Relaxed crystal structures

Mg3CdTe4 (P-4m2), relaxed in r2SCAN+rVV10:
{"group": "P-4m2", "cell": {"a": 4.571, "c": 12.894}, "sites": [["Mg", "1a", 0, 0, 0], ["Mg", "2f", 0.5, 0.5, 0.2484], ["Cd", "1d", 0, 0, 0.5], ["Te", "2g", 0, 0.5, 0.1243], ["Te", "2g", 0, 0.5, 0.6285]]}

ZnBe3Te4 (P-43m), relaxed in r2SCAN+rVV10:
{"group": "P-43m", "cell": {"a": 5.753}, "sites": [["Zn", "1a", 0, 0, 0], ["Be", "3c", 0, 0.5, 0.5], ["Te", "4e", 0.2596, 0.2596, 0.2596]]}

Mg3HgO4 (Pmn21), relaxed in r2SCAN+rVV10:
{"group": "Pmn2_1", "cell": {"a": 6.691, "b": 5.786, "c": 5.358}, "sites": [["Mg", "2a", 0, 0.1749, 0], ["Mg", "4b", 0.2489, 0.6644, 0.9992], ["Hg", "2a", 0, 0.8352, 0.4983], ["O", "2a", 0, 0.2068, 0.3661], ["O", "2a", 0, 0.8409, 0.9274], ["O", "4b", 0.2251, 0.3497, 0.8647]]}

Mg3HgO4 (Pm-3m), relaxed in r2SCAN+rVV10:
{"group": "Pm-3m", "cell": {"a": 4.455}, "sites": [["Hg", "1a", 0, 0, 0], ["Mg", "3c", 0, 0.5, 0.5], ["O", "1b", 0.5, 0.5, 0.5], ["O", "3d", 0.5, 0, 0]]}

Ba3ZnO4 (Pnma), relaxed in r2SCAN+rVV10:
{"group": "Pnma", "cell": {"a": 7.738, "b": 9.217, "c": 7.834}, "sites": [["Ba", "8d", 0.976, 0.0437, 0.2235], ["Ba", "4c", 0.1831, 0.25, 0.5738], ["Zn", "4c", 0.2307, 0.25, 0.0025], ["O", "4c", 0.9965, 0.25, 0.8958], ["O", "4c", 0.2105, 0.25, 0.2586], ["O", "8d", 0.307, 0.0489, 0.971]]}
